Relaxed crystal structures

HfNi3B2 (P6/mmm), relaxed in r2SCAN:
{"group": "P6/mmm", "cell": {"a": 4.813, "c": 3.09}, "sites": [["Hf", "1a", 0, 0, 0], ["B", "2c", "1/3", "2/3", 0], ["Ni", "3g", 0.5, 0, 0.5]]}

HfNi3Be2 (P6/mmm), relaxed in r2SCAN:
{"group": "P6/mmm", "cell": {"a": 4.804, "c": 3.364}, "sites": [["Hf", "1a", 0, 0, 0], ["Be", "2c", "1/3", "2/3", 0], ["Ni", "3g", 0.5, 0, 0.5]]}

HfNi2CuBe2 (Cmmm), relaxed in r2SCAN:
{"group": "Cmmm", "cell": {"a": 4.835, "b": 8.342, "c": 3.419}, "sites": [["Hf", "2a", 0, 0, 0], ["Cu", "2c", 0.5, 0, 0.5], ["Ni", "4f", 0.25, 0.25, 0.5], ["Be", "4i", 0, 0.3264, 0]]}

HfFeNi2B2 (Cmmm), relaxed in r2SCAN:
{"group": "Cmmm", "cell": {"a": 4.726, "b": 8.519, "c": 3.065}, "sites": [["Hf", "2a", 0, 0, 0], ["Fe", "2c", 0.5, 0, 0.5], ["Ni", "4f", 0.25, 0.25, 0.5], ["B", "4i", 0, 0.3365, 0]]}

HfMnNi2Be2 (Cmmm), relaxed in r2SCAN:
{"group": "Cmmm", "cell": {"a": 4.81, "b": 8.527, "c": 3.473}, "sites": [["Hf", "2a", 0, 0, 0], ["Mn", "2c", 0.5, 0, 0.5], ["Ni", "4f", 0.25, 0.25, 0.5], ["Be", "4i", 0, 0.3199, 0]]}

HfNi2Be3 (Cmmm), no spin, relaxed in r2SCAN:
{"group": "Cmmm", "cell": {"a": 4.804, "b": 7.823, "c": 3.457}, "sites": [["Hf", "2a", 0, 0, 0], ["Be", "2c", 0.5, 0, 0.5], ["Ni", "4f", 0.25, 0.25, 0.5], ["Be", "4i", 0, 0.3403, 0]]}

HfNi2Be3 (P6/mmm), no spin, relaxed in r2SCAN:
{"group": "P6/mmm", "cell": {"a": 4.568, "c": 3.655}, "sites": [["Hf", "1a", 0, 0, 0], ["Ni", "2c", "1/3", "2/3", 0], ["Be", "3g", 0.5, 0, 0.5]]}

HfNi3Be2 (Imma), relaxed in r2SCAN:
{"group": "Imma", "cell": {"a": 6.637, "b": 8.34, "c": 4.84}, "sites": [["Hf", "4e", 0, 0.25, 0.7168], ["Ni", "4c", 0.25, 0.25, 0.25], ["Ni", "8f", 0.2758, 0, 0], ["Be", "8h", 0, 0.0804, 0.2013]]}
